Relaxed structures from a DFT study of an adatom of Se on free-standing monolayer 2H-MoSe2

They can include metastable forms and reference structures, such as a clean host or a free molecule. Learned potentials proposed many of the starting structures, and made any amorphous part.

A slab (Mo36Se73, charge -1, net moment 1 μB), relaxed in r2SCAN+rVV10:
109
Lattice="19.822 0 0 -9.911 17.1663 0 0 0 19" pbc="T T F"
Se -0.004 1.923 6.767
Se 3.307 1.924 6.767
Se 6.608 1.908 6.78
Se 9.912 1.909 6.778
Se 13.213 1.909 6.777
Se 16.517 1.908 6.78
Se -1.653 4.775 6.779
Se 1.652 4.769 6.784
Se 4.956 4.775 6.78
Se 8.258 4.771 6.777
Se 11.562 4.77 6.777
Se 14.866 4.771 6.777
Se -3.303 7.631 6.78
Se 0.001 7.632 6.782
Se 3.302 7.632 6.782
Se 6.606 7.632 6.781
Se 9.911 7.631 6.777
Se 13.214 7.631 6.777
Se -4.951 10.489 6.778
Se -1.651 10.492 6.781
Se 1.652 10.491 6.783
Se 4.955 10.493 6.781
Se 8.254 10.489 6.778
Se 11.563 10.491 6.779
Se -6.597 13.342 6.765
Se 9.901 13.342 6.765
Se -3.304 13.353 6.784
Se 0.001 13.352 6.782
Se 3.302 13.352 6.782
Se 6.607 13.353 6.784
Se -8.259 16.214 6.815
Se -4.939 16.211 6.766
Se -1.647 16.212 6.778
Se 1.652 16.211 6.779
Se 4.95 16.212 6.778
Se 8.242 16.211 6.766
Mo 3.353 0.027 8.424
Mo 9.913 0.001 8.434
Mo 13.212 0.001 8.434
Mo 19.773 0.027 8.425
Mo -1.651 2.867 8.432
Mo 1.652 2.856 8.434
Mo 4.953 2.867 8.432
Mo 8.261 2.864 8.432
Mo 11.562 2.863 8.432
Mo 14.864 2.864 8.432
Mo -3.306 5.725 8.434
Mo -0.001 5.725 8.436
Mo 3.304 5.725 8.437
Mo 6.609 5.725 8.434
Mo 9.91 5.724 8.432
Mo 13.215 5.724 8.432
Mo -4.956 8.584 8.434
Mo -1.652 8.586 8.437
Mo 1.652 8.585 8.438
Mo 4.955 8.586 8.437
Mo 8.26 8.584 8.434
Mo 11.563 8.583 8.432
Mo -6.601 11.445 8.431
Mo -3.303 11.444 8.436
Mo -0.001 11.446 8.438
Mo 3.304 11.446 8.438
Mo 6.606 11.444 8.436
Mo 9.904 11.445 8.431
Mo -4.963 14.311 8.433
Mo -1.65 14.308 8.436
Mo 1.652 14.306 8.436
Mo 4.953 14.308 8.436
Mo 8.266 14.311 8.433
Mo 11.563 14.251 8.423
Mo -3.299 17.161 8.432
Mo 6.602 17.162 8.432
Se -8.259 16.213 9.996
Se -0.007 1.913 10.093
Se 3.31 1.913 10.093
Se 6.609 1.908 10.085
Se 9.912 1.91 10.088
Se 13.213 1.91 10.087
Se 16.516 1.908 10.085
Se -1.655 4.773 10.09
Se 1.651 4.765 10.089
Se 4.958 4.773 10.09
Se 8.26 4.77 10.088
Se 11.563 4.77 10.086
Se 14.865 4.77 10.088
Se -3.305 7.63 10.089
Se 0 7.631 10.092
Se 3.303 7.631 10.093
Se 6.608 7.63 10.09
Se 9.912 7.631 10.088
Se 13.213 7.631 10.088
Se -4.954 10.49 10.09
Se -1.653 10.493 10.093
Se 1.652 10.492 10.092
Se 4.956 10.493 10.093
Se 8.258 10.49 10.09
Se 11.563 10.491 10.084
Se -6.608 13.344 10.093
Se 9.911 13.345 10.093
Se -3.308 13.355 10.088
Se 0 13.353 10.092
Se 3.303 13.354 10.092
Se 6.611 13.355 10.088
Se -4.946 16.218 10.093
Se -1.648 16.215 10.091
Se 1.651 16.214 10.09
Se 4.951 16.215 10.091
Se 8.249 16.218 10.094
Se -8.263 16.208 12.235

A slab (Mo36Se73, charge -1, net moment 1 μB), relaxed in HSE06:
109
Lattice="19.6876 0 0 -9.8438 17.05 0 0 0 19" pbc="T T F"
Se 0.002 1.89 6.701
Se 3.28 1.89 6.701
Se 6.561 1.894 6.699
Se 9.843 1.892 6.7
Se 13.126 1.892 6.7
Se 16.408 1.893 6.7
Se -1.637 4.736 6.701
Se 1.641 4.731 6.704
Se 4.919 4.736 6.701
Se 8.201 4.737 6.7
Se 11.485 4.736 6.701
Se 14.768 4.736 6.7
Se -3.279 7.579 6.702
Se 0.001 7.578 6.704
Se 3.28 7.578 6.704
Se 6.561 7.579 6.702
Se 9.843 7.579 6.701
Se 13.127 7.579 6.701
Se -4.92 10.422 6.701
Se -1.64 10.42 6.703
Se 1.641 10.419 6.704
Se 4.921 10.42 6.704
Se 8.202 10.422 6.701
Se 11.485 10.42 6.7
Se -6.567 13.265 6.702
Se -3.286 13.264 6.703
Se -0.001 13.26 6.703
Se 3.282 13.26 6.703
Se 6.567 13.263 6.703
Se 9.849 13.265 6.702
Se -8.203 16.104 6.666
Se -4.927 16.104 6.7
Se -1.642 16.1 6.701
Se 1.641 16.1 6.702
Se 4.924 16.1 6.701
Se 8.209 16.103 6.701
Mo 6.566 0.003 8.349
Mo 16.403 0.003 8.349
Mo 4.927 2.844 8.349
Mo 8.203 2.841 8.349
Mo 11.485 2.84 8.349
Mo 14.766 2.841 8.349
Mo 18.043 2.843 8.349
Mo 9.843 5.684 8.349
Mo 13.126 5.683 8.349
Mo 11.485 8.525 8.349
Mo 9.845 11.36 8.349
Mo 13.124 11.361 8.349
Mo -8.203 14.236 8.347
Mo -9.822 17.038 8.346
Mo -6.584 17.037 8.346
Mo 1.641 2.838 8.352
Mo -3.279 5.684 8.35
Mo 0.002 5.683 8.353
Mo 3.28 5.683 8.353
Mo 6.561 5.684 8.35
Mo -4.92 8.527 8.35
Mo -1.639 8.526 8.352
Mo 1.641 8.525 8.353
Mo 4.921 8.525 8.353
Mo 8.202 8.526 8.35
Mo -3.28 11.368 8.352
Mo 0 11.366 8.353
Mo 3.281 11.366 8.353
Mo 6.562 11.368 8.352
Mo -4.926 14.211 8.352
Mo -1.642 14.207 8.352
Mo 1.641 14.207 8.352
Mo 4.923 14.207 8.352
Mo 8.207 14.21 8.352
Mo -0.001 17.048 8.35
Mo 3.282 17.048 8.35
Se 0 1.889 10.006
Se 3.282 1.888 10.005
Se 6.562 1.894 10
Se 9.843 1.894 9.999
Se 13.126 1.894 9.999
Se 16.407 1.894 10
Se -1.639 4.734 10.001
Se 1.641 4.729 10.003
Se 4.92 4.734 10.001
Se 8.203 4.735 9.999
Se 11.485 4.736 9.998
Se 14.767 4.735 9.999
Se -3.281 7.578 10
Se 0.001 7.577 10.003
Se 3.281 7.577 10.003
Se 6.563 7.578 10
Se 9.844 7.578 9.999
Se 13.125 7.578 9.999
Se -4.923 10.422 10.001
Se -1.641 10.42 10.003
Se 1.641 10.419 10.003
Se 4.923 10.42 10.003
Se 8.204 10.422 10.002
Se 11.485 10.419 10
Se -6.568 13.263 10.005
Se -3.288 13.265 10.002
Se -0.001 13.261 10.002
Se 3.283 13.261 10.002
Se 6.569 13.265 10.002
Se 9.849 13.263 10.005
Se -8.202 16.105 10.032
Se -4.927 16.106 10.005
Se -1.644 16.102 10.001
Se 1.641 16.103 10
Se 4.925 16.102 10.001
Se 8.208 16.106 10.005
Se -8.188 16.115 12.334

A slab (Mo36Se73, charge -2, net moment 2 μB), relaxed in r2SCAN+rVV10:
109
Lattice="19.822 0 0 -9.911 17.1663 0 0 0 19" pbc="T T F"
Se 8.262 16.214 6.649
Se 0 1.902 6.676
Se 3.302 1.906 6.675
Se 6.607 1.905 6.675
Se 9.914 1.905 6.675
Se 13.219 1.906 6.675
Se 16.521 1.903 6.675
Se -1.65 4.762 6.679
Se 1.649 4.768 6.675
Se 4.954 4.768 6.675
Se 8.261 4.769 6.674
Se 11.566 4.769 6.674
Se 14.871 4.767 6.675
Se -3.302 7.629 6.678
Se 0 7.628 6.678
Se 3.304 7.631 6.676
Se 6.607 7.632 6.675
Se 9.914 7.631 6.674
Se 13.218 7.631 6.676
Se -4.954 10.491 6.678
Se -1.65 10.491 6.678
Se 1.653 10.492 6.678
Se 4.956 10.493 6.674
Se 8.261 10.494 6.675
Se 11.565 10.494 6.675
Se -6.611 13.355 6.679
Se -3.304 13.351 6.678
Se 0.003 13.35 6.678
Se 3.312 13.356 6.68
Se 6.614 13.356 6.677
Se 9.909 13.355 6.675
Se -8.264 16.214 6.677
Se -4.956 16.209 6.675
Se -1.65 16.211 6.676
Se 1.654 16.21 6.674
Se 4.963 16.215 6.677
Mo 3.308 0.001 8.329
Mo 13.211 0 8.329
Mo 1.656 2.863 8.329
Mo 4.955 2.86 8.328
Mo 8.261 2.86 8.328
Mo 11.565 2.861 8.328
Mo 14.866 2.863 8.33
Mo 18.17 2.854 8.333
Mo -3.301 5.721 8.332
Mo 0 5.721 8.332
Mo 3.301 5.722 8.329
Mo 6.608 5.723 8.328
Mo 9.913 5.723 8.328
Mo 13.219 5.721 8.329
Mo -4.953 8.584 8.331
Mo -1.651 8.584 8.332
Mo 1.653 8.584 8.331
Mo 4.956 8.587 8.329
Mo 8.261 8.584 8.328
Mo 11.565 8.586 8.329
Mo -6.606 11.446 8.332
Mo -3.302 11.444 8.332
Mo 0.001 11.444 8.332
Mo 3.307 11.445 8.332
Mo 6.607 11.44 8.329
Mo 9.913 11.442 8.329
Mo -4.956 14.305 8.332
Mo -1.65 14.304 8.331
Mo 1.655 14.306 8.332
Mo 4.964 14.309 8.333
Mo 8.264 14.328 8.328
Mo 11.557 14.308 8.333
Mo -3.304 17.163 8.329
Mo 0.004 17.163 8.329
Mo 6.63 17.158 8.328
Mo 9.894 17.156 8.328
Se 0.002 1.901 9.992
Se 3.304 1.907 9.984
Se 6.607 1.907 9.982
Se 9.914 1.906 9.982
Se 13.218 1.907 9.984
Se 16.518 1.903 9.993
Se -1.65 4.761 9.987
Se 1.651 4.767 9.986
Se 4.956 4.767 9.982
Se 8.261 4.769 9.981
Se 11.564 4.768 9.983
Se 14.87 4.766 9.986
Se -3.302 7.629 9.986
Se 0.001 7.628 9.986
Se 3.306 7.63 9.984
Se 6.608 7.631 9.982
Se 9.912 7.63 9.983
Se 13.216 7.63 9.983
Se -4.955 10.491 9.986
Se -1.65 10.491 9.987
Se 1.654 10.492 9.986
Se 4.958 10.492 9.987
Se 8.261 10.493 9.983
Se 11.563 10.493 9.986
Se -6.612 13.356 9.987
Se -3.304 13.352 9.986
Se 0.003 13.351 9.986
Se 3.313 13.356 9.986
Se 6.615 13.354 9.991
Se 9.908 13.353 9.993
Se -8.263 16.217 9.991
Se -4.957 16.211 9.987
Se -1.65 16.213 9.984
Se 1.655 16.212 9.987
Se 4.962 16.217 9.991
Se 8.263 16.214 10.015
Se 8.276 16.217 12.351

A slab (Mo36Se73, charge -2), relaxed in r2SCAN+rVV10:
109
Lattice="19.822 0 0 -9.911 17.1663 0 0 0 19" pbc="T T F"
Se 8.27 16.207 6.555
Se 0.007 1.876 6.677
Se 3.313 1.9 6.659
Se 6.617 1.897 6.661
Se 9.923 1.897 6.662
Se 13.227 1.9 6.66
Se 16.532 1.875 6.679
Se -1.641 4.747 6.665
Se 1.655 4.76 6.661
Se 4.962 4.763 6.661
Se 8.27 4.762 6.662
Se 11.578 4.763 6.662
Se 14.884 4.76 6.662
Se -3.291 7.622 6.665
Se 0.008 7.622 6.664
Se 3.31 7.626 6.662
Se 6.615 7.626 6.661
Se 9.925 7.626 6.661
Se 13.229 7.625 6.662
Se -4.945 10.487 6.665
Se -1.641 10.484 6.664
Se 1.662 10.487 6.664
Se 4.965 10.492 6.661
Se 8.27 10.486 6.659
Se 11.575 10.492 6.661
Se -3.295 13.344 6.664
Se 0.013 13.344 6.664
Se -6.61 13.353 6.665
Se 3.328 13.353 6.665
Se 6.639 13.361 6.678
Se 9.9 13.361 6.678
Se -8.273 16.216 6.677
Se -4.951 16.201 6.661
Se -1.641 16.202 6.662
Se 1.668 16.201 6.662
Se 4.991 16.217 6.678
Mo 3.325 0.006 8.319
Mo 13.214 0.006 8.32
Mo -1.641 2.846 8.324
Mo 1.678 2.859 8.319
Mo 4.965 2.854 8.316
Mo 8.27 2.852 8.316
Mo 11.575 2.854 8.316
Mo 14.861 2.86 8.32
Mo -3.288 5.714 8.321
Mo 0.005 5.714 8.321
Mo 3.308 5.717 8.317
Mo 6.616 5.717 8.316
Mo 9.924 5.717 8.316
Mo 13.231 5.717 8.318
Mo -4.943 8.578 8.32
Mo -1.641 8.579 8.321
Mo 1.66 8.578 8.319
Mo 4.961 8.582 8.317
Mo 8.27 8.578 8.316
Mo 11.578 8.582 8.318
Mo -6.596 11.443 8.321
Mo -3.292 11.437 8.321
Mo 0.009 11.437 8.321
Mo 3.313 11.443 8.321
Mo 6.623 11.422 8.319
Mo 9.917 11.422 8.32
Mo -8.256 14.303 8.324
Mo -4.949 14.295 8.321
Mo -1.641 14.296 8.32
Mo 1.667 14.295 8.321
Mo 4.974 14.304 8.324
Mo 8.27 14.407 8.324
Mo 6.712 17.106 8.325
Mo 9.829 17.107 8.324
Mo -3.295 17.154 8.317
Mo 0.012 17.154 8.318
Se 0.012 1.884 9.981
Se 3.315 1.902 9.977
Se 6.616 1.899 9.972
Se 9.923 1.9 9.973
Se 13.224 1.902 9.978
Se 16.528 1.884 9.981
Se -1.641 4.748 9.98
Se 1.657 4.759 9.978
Se 4.964 4.762 9.972
Se 8.27 4.762 9.97
Se 11.575 4.762 9.973
Se 14.882 4.76 9.979
Se -3.291 7.622 9.977
Se 0.009 7.622 9.977
Se 3.313 7.624 9.974
Se 6.617 7.625 9.972
Se 9.923 7.625 9.972
Se 13.227 7.624 9.974
Se -4.945 10.487 9.977
Se -1.641 10.484 9.977
Se 1.663 10.486 9.977
Se 4.966 10.49 9.978
Se 8.27 10.483 9.978
Se 11.573 10.49 9.978
Se -3.295 13.345 9.977
Se 0.013 13.345 9.977
Se -6.61 13.353 9.98
Se 3.327 13.352 9.98
Se 6.634 13.353 9.981
Se 9.906 13.353 9.98
Se -8.263 16.216 9.98
Se -4.95 16.203 9.978
Se -1.641 16.205 9.974
Se 1.667 16.203 9.979
Se 4.981 16.216 9.981
Se 8.27 16.207 10.106
Se 8.267 16.213 12.445

A slab (Mo36Se73, charge -2), relaxed in r2SCAN+rVV10:
109
Lattice="19.822 0 0 -9.911 17.1663 0 0 0 19" pbc="T T F"
Se -0.013 1.899 6.696
Se 3.299 1.902 6.697
Se 6.607 1.901 6.702
Se 9.912 1.901 6.702
Se 13.22 1.901 6.697
Se 16.532 1.9 6.7
Se -1.651 4.756 6.712
Se 1.645 4.767 6.697
Se 4.951 4.766 6.7
Se 8.26 4.765 6.701
Se 11.568 4.765 6.701
Se 14.874 4.767 6.698
Se -3.298 7.625 6.71
Se -0.005 7.626 6.709
Se 3.298 7.632 6.702
Se 6.605 7.631 6.701
Se 9.914 7.631 6.701
Se 13.221 7.632 6.703
Se -4.952 10.492 6.709
Se -1.652 10.491 6.711
Se 1.649 10.492 6.709
Se 4.951 10.494 6.702
Se 8.259 10.496 6.7
Se 11.568 10.494 6.702
Se -6.608 13.358 6.709
Se -3.303 13.351 6.711
Se -0.001 13.351 6.711
Se 3.304 13.358 6.709
Se 6.605 13.358 6.697
Se 9.914 13.359 6.697
Se -8.269 16.219 6.712
Se -4.961 16.21 6.709
Se -1.652 16.209 6.709
Se 1.658 16.21 6.709
Se 4.966 16.218 6.712
Se 8.26 16.228 6.698
Mo 1.64 2.854 8.335
Mo 14.876 2.855 8.337
Mo 8.259 14.318 8.336
Mo 3.301 0.004 8.363
Mo 13.218 0.003 8.364
Mo 16.542 0.012 8.374
Mo 19.799 0.014 8.374
Mo 18.173 2.834 8.374
Mo 4.955 2.857 8.353
Mo 8.259 2.856 8.358
Mo 11.565 2.857 8.354
Mo 0.002 5.718 8.363
Mo 3.3 5.723 8.353
Mo 6.606 5.721 8.354
Mo 9.913 5.721 8.355
Mo 13.219 5.723 8.354
Mo 16.518 5.717 8.364
Mo -4.951 8.583 8.363
Mo -1.651 8.586 8.366
Mo 1.649 8.583 8.362
Mo 4.952 8.585 8.357
Mo 8.26 8.585 8.354
Mo 11.567 8.585 8.358
Mo -6.605 11.447 8.363
Mo -3.302 11.445 8.367
Mo -0.001 11.445 8.367
Mo 3.302 11.447 8.362
Mo 6.605 11.447 8.353
Mo 9.914 11.447 8.353
Mo -4.953 14.304 8.366
Mo -1.652 14.303 8.367
Mo 1.65 14.304 8.366
Mo 4.96 14.306 8.363
Mo 11.558 14.306 8.363
Mo -3.305 17.163 8.362
Mo 0.002 17.163 8.363
Se 3.286 1.911 10.013
Se 6.602 1.907 10.015
Se 9.916 1.907 10.015
Se 13.231 1.91 10.015
Se -1.651 4.752 10.022
Se 1.647 4.751 10.014
Se 4.951 4.765 10.007
Se 8.259 4.768 10.011
Se 11.568 4.765 10.008
Se 14.872 4.752 10.015
Se -3.302 7.622 10.02
Se 0 7.622 10.02
Se 3.301 7.625 10.015
Se 6.607 7.63 10.011
Se 9.912 7.63 10.011
Se 13.218 7.625 10.015
Se -4.956 10.49 10.02
Se -1.651 10.49 10.025
Se 1.653 10.49 10.02
Se 4.958 10.495 10.015
Se 8.26 10.496 10.008
Se 11.56 10.495 10.015
Se -6.613 13.356 10.02
Se -3.304 13.352 10.025
Se 0 13.351 10.025
Se 3.309 13.356 10.02
Se 6.619 13.364 10.014
Se 9.899 13.365 10.014
Se -8.273 16.221 10.021
Se -4.962 16.215 10.02
Se -1.652 16.214 10.02
Se 1.659 16.215 10.02
Se 4.97 16.22 10.022
Se -0.047 1.879 10.097
Se 16.561 1.883 10.088
Se 8.26 16.264 10.093
Se 18.199 0.948 12.304

A slab (Mo36Se73, charge -1, net moment 1 μB), relaxed in HSE06:
109
Lattice="19.6876 0 0 -9.8438 17.05 0 0 0 19" pbc="T T F"
Se 0.003 1.89 6.7
Se 3.281 1.888 6.703
Se 6.562 1.894 6.7
Se 9.844 1.893 6.701
Se 13.126 1.892 6.7
Se 16.409 1.893 6.699
Se -1.637 4.736 6.701
Se 1.642 4.731 6.703
Se 4.919 4.737 6.701
Se 8.202 4.737 6.701
Se 11.485 4.736 6.701
Se 14.768 4.736 6.7
Se -3.279 7.579 6.702
Se 0.001 7.578 6.704
Se 3.281 7.578 6.704
Se 6.561 7.579 6.702
Se 9.843 7.579 6.701
Se 13.127 7.579 6.701
Se -4.921 10.422 6.701
Se -1.64 10.42 6.704
Se 1.641 10.419 6.704
Se 4.922 10.42 6.704
Se 8.202 10.421 6.701
Se 11.484 10.42 6.7
Se -6.567 13.265 6.702
Se -3.286 13.264 6.703
Se 0 13.26 6.704
Se 3.282 13.26 6.704
Se 6.567 13.263 6.703
Se 9.849 13.265 6.702
Se -8.206 16.104 6.667
Se -4.928 16.105 6.702
Se -1.642 16.1 6.701
Se 1.641 16.1 6.702
Se 4.924 16.1 6.701
Se 8.208 16.102 6.7
Mo 6.568 0.004 8.349
Mo 16.404 0.002 8.349
Mo 4.929 2.845 8.349
Mo 8.204 2.842 8.349
Mo 11.485 2.84 8.349
Mo 14.767 2.841 8.348
Mo 18.044 2.842 8.349
Mo 9.843 5.684 8.35
Mo 13.127 5.683 8.349
Mo 11.485 8.525 8.349
Mo 9.844 11.36 8.349
Mo 13.124 11.361 8.349
Mo -8.204 14.236 8.347
Mo -9.824 17.039 8.346
Mo -6.589 17.035 8.347
Mo 1.641 2.838 8.352
Mo -3.279 5.684 8.35
Mo 0.002 5.683 8.352
Mo 3.28 5.683 8.353
Mo 6.561 5.684 8.351
Mo -4.92 8.527 8.35
Mo -1.639 8.525 8.352
Mo 1.641 8.525 8.354
Mo 4.921 8.525 8.353
Mo 8.202 8.526 8.351
Mo -3.28 11.368 8.352
Mo 0.001 11.366 8.353
Mo 3.281 11.366 8.354
Mo 6.562 11.368 8.353
Mo -4.925 14.21 8.351
Mo -1.641 14.207 8.352
Mo 1.641 14.207 8.352
Mo 4.923 14.206 8.352
Mo 8.207 14.21 8.352
Mo 0 17.048 8.35
Mo 3.282 17.048 8.35
Se 0 1.889 10.005
Se 3.283 1.889 10.005
Se 6.563 1.895 10
Se 9.844 1.894 9.999
Se 13.127 1.894 9.998
Se 16.408 1.894 9.999
Se -1.638 4.733 10.001
Se 1.641 4.729 10.003
Se 4.921 4.734 10.002
Se 8.203 4.736 9.999
Se 11.485 4.736 9.998
Se 14.767 4.735 9.998
Se -3.281 7.577 10
Se 0.001 7.577 10.003
Se 3.281 7.577 10.003
Se 6.563 7.578 10.001
Se 9.844 7.578 9.999
Se 13.125 7.578 9.999
Se -4.923 10.422 10.001
Se -1.641 10.42 10.002
Se 1.641 10.419 10.003
Se 4.923 10.42 10.003
Se 8.204 10.422 10.002
Se 11.484 10.419 10
Se -6.567 13.264 10.005
Se -3.288 13.265 10.002
Se -0.001 13.261 10.002
Se 3.283 13.261 10.003
Se 6.569 13.264 10.003
Se 9.849 13.263 10.005
Se -8.208 16.105 10.033
Se -4.926 16.106 10.005
Se -1.643 16.102 10.001
Se 1.641 16.103 10
Se 4.926 16.102 10.001
Se 8.208 16.106 10.005
Se -8.244 16.116 12.333

A slab (Mo36Se73, charge -2), relaxed in HSE06:
109
Lattice="19.6876 0 0 -9.8438 17.05 0 0 0 19" pbc="T T F"
Se -8.205 16.104 6.557
Se 0.007 1.865 6.68
Se 3.279 1.862 6.684
Se 6.564 1.895 6.657
Se 9.844 1.89 6.66
Se 13.127 1.89 6.659
Se 16.408 1.894 6.658
Se -1.632 4.731 6.661
Se 1.642 4.719 6.664
Se 4.916 4.732 6.66
Se 8.2 4.738 6.659
Se 11.485 4.736 6.658
Se 14.771 4.737 6.659
Se -3.277 7.58 6.66
Se 0.003 7.576 6.663
Se 3.28 7.575 6.662
Se 6.559 7.58 6.66
Se 9.842 7.58 6.659
Se 13.129 7.58 6.66
Se -4.922 10.429 6.66
Se -1.641 10.423 6.662
Se 1.641 10.42 6.661
Se 4.923 10.422 6.662
Se 8.204 10.427 6.66
Se 11.485 10.418 6.657
Se -6.588 13.281 6.683
Se -3.297 13.27 6.665
Se -0.003 13.26 6.662
Se 3.285 13.26 6.663
Se 6.578 13.269 6.664
Se 9.871 13.28 6.684
Se -4.951 16.116 6.683
Se -1.649 16.099 6.66
Se 1.641 16.098 6.66
Se 4.931 16.099 6.661
Se 8.232 16.112 6.68
Mo 6.576 0.018 8.312
Mo 16.397 0.014 8.312
Mo 1.642 2.836 8.318
Mo 4.945 2.846 8.312
Mo 8.205 2.843 8.307
Mo 11.486 2.84 8.306
Mo 14.766 2.842 8.306
Mo 18.03 2.843 8.312
Mo -3.275 5.685 8.308
Mo 0.006 5.681 8.312
Mo 3.277 5.681 8.312
Mo 6.557 5.685 8.308
Mo 9.843 5.684 8.306
Mo 13.128 5.683 8.306
Mo -4.916 8.53 8.308
Mo -1.638 8.526 8.31
Mo 1.642 8.526 8.311
Mo 4.92 8.526 8.31
Mo 8.2 8.529 8.308
Mo 11.485 8.524 8.307
Mo 9.852 11.345 8.312
Mo 13.117 11.347 8.312
Mo -3.281 11.372 8.312
Mo 0.001 11.366 8.311
Mo 3.281 11.365 8.311
Mo 6.563 11.371 8.312
Mo -4.928 14.212 8.318
Mo -1.645 14.206 8.312
Mo 1.641 14.206 8.31
Mo 4.927 14.205 8.312
Mo 8.209 14.211 8.318
Mo -8.202 14.326 8.326
Mo -9.75 16.996 8.323
Mo -6.664 16.99 8.326
Mo -0.001 17.043 8.308
Mo 3.283 17.044 8.308
Se 0 1.879 9.967
Se 3.285 1.878 9.966
Se 6.568 1.898 9.964
Se 9.845 1.893 9.955
Se 13.127 1.892 9.955
Se 16.404 1.896 9.962
Se -1.635 4.733 9.961
Se 1.642 4.724 9.965
Se 4.919 4.734 9.962
Se 8.203 4.737 9.955
Se 11.486 4.736 9.954
Se 14.769 4.736 9.955
Se -3.279 7.579 9.957
Se 0.002 7.576 9.959
Se 3.28 7.576 9.96
Se 6.561 7.579 9.957
Se 9.843 7.578 9.955
Se 13.128 7.578 9.955
Se -4.922 10.425 9.962
Se -1.641 10.422 9.96
Se 1.641 10.42 9.96
Se 4.923 10.421 9.96
Se 8.204 10.424 9.962
Se 11.485 10.413 9.964
Se -6.578 13.267 9.968
Se -3.293 13.268 9.964
Se -0.002 13.26 9.96
Se 3.284 13.26 9.959
Se 6.574 13.266 9.965
Se 9.86 13.266 9.966
Se -4.934 16.114 9.968
Se -1.645 16.101 9.962
Se 1.641 16.1 9.957
Se 4.928 16.101 9.961
Se 8.216 16.111 9.968
Se -8.209 16.105 10.111
Se -8.246 16.116 12.443

A slab (Mo36Se73, charge -2), relaxed in HSE06:
109
Lattice="19.6876 0 0 -9.8438 17.05 0 0 0 19" pbc="T T F"
Se 8.209 16.105 6.557
Se -0.005 1.866 6.68
Se 3.281 1.893 6.657
Se 6.562 1.89 6.659
Se 9.846 1.891 6.659
Se 13.127 1.895 6.657
Se 16.411 1.861 6.684
Se -1.64 4.72 6.663
Se 1.635 4.731 6.66
Se 4.919 4.737 6.659
Se 8.205 4.736 6.658
Se 11.49 4.738 6.659
Se 14.774 4.732 6.659
Se -3.277 7.575 6.662
Se 0 7.575 6.662
Se 3.28 7.58 6.659
Se 6.561 7.581 6.659
Se 9.849 7.581 6.659
Se 13.13 7.58 6.659
Se -4.921 10.423 6.662
Se -1.639 10.42 6.66
Se 1.644 10.423 6.662
Se 4.925 10.429 6.66
Se 8.205 10.42 6.657
Se 11.486 10.428 6.659
Se -6.576 13.269 6.663
Se -3.283 13.261 6.662
Se 0.005 13.261 6.662
Se 3.299 13.27 6.663
Se 6.59 13.281 6.682
Se 9.819 13.281 6.684
Se -8.23 16.112 6.68
Se -4.929 16.099 6.66
Se -1.639 16.099 6.659
Se 1.651 16.1 6.66
Se 4.954 16.116 6.683
Mo 3.293 0.014 8.312
Mo 13.114 0.017 8.312
Mo -1.639 2.837 8.318
Mo 1.659 2.843 8.312
Mo 4.923 2.841 8.306
Mo 8.204 2.84 8.306
Mo 11.485 2.842 8.306
Mo 14.746 2.847 8.312
Mo -3.275 5.681 8.311
Mo -0.004 5.681 8.311
Mo 3.277 5.685 8.307
Mo 6.562 5.684 8.306
Mo 9.847 5.685 8.306
Mo 13.133 5.686 8.307
Mo -4.918 8.526 8.309
Mo -1.639 8.527 8.31
Mo 1.641 8.526 8.309
Mo 4.919 8.53 8.307
Mo 8.205 8.524 8.306
Mo 11.491 8.529 8.307
Mo 6.573 11.348 8.312
Mo 9.839 11.346 8.312
Mo -6.561 11.372 8.311
Mo -3.278 11.366 8.31
Mo 0.001 11.366 8.31
Mo 3.283 11.373 8.311
Mo -8.206 14.211 8.318
Mo -4.925 14.205 8.311
Mo -1.639 14.207 8.309
Mo 1.648 14.206 8.311
Mo 4.93 14.212 8.318
Mo 8.204 14.327 8.325
Mo -3.281 17.044 8.307
Mo 0.004 17.044 8.307
Mo 6.667 16.99 8.326
Mo 9.752 16.996 8.324
Se 0.002 1.88 9.968
Se 3.285 1.896 9.963
Se 6.563 1.893 9.955
Se 9.845 1.893 9.955
Se 13.122 1.898 9.963
Se 16.405 1.878 9.966
Se -1.639 4.725 9.965
Se 1.638 4.733 9.961
Se 4.921 4.736 9.955
Se 8.205 4.736 9.953
Se 11.488 4.737 9.955
Se 14.771 4.734 9.962
Se -3.278 7.577 9.959
Se 0 7.577 9.959
Se 3.282 7.579 9.956
Se 6.563 7.579 9.955
Se 9.847 7.579 9.955
Se 13.128 7.579 9.957
Se -4.921 10.421 9.959
Se -1.639 10.42 9.959
Se 1.643 10.422 9.958
Se 4.925 10.425 9.961
Se 8.205 10.414 9.963
Se 11.486 10.424 9.962
Se -6.571 13.266 9.965
Se -3.281 13.261 9.959
Se 0.004 13.261 9.958
Se 3.295 13.268 9.965
Se 6.579 13.268 9.968
Se 9.83 13.267 9.966
Se -8.214 16.11 9.967
Se -4.925 16.101 9.961
Se -1.639 16.101 9.956
Se 1.647 16.101 9.962
Se 4.936 16.113 9.968
Se 8.211 16.106 10.112
Se 8.251 16.122 12.443
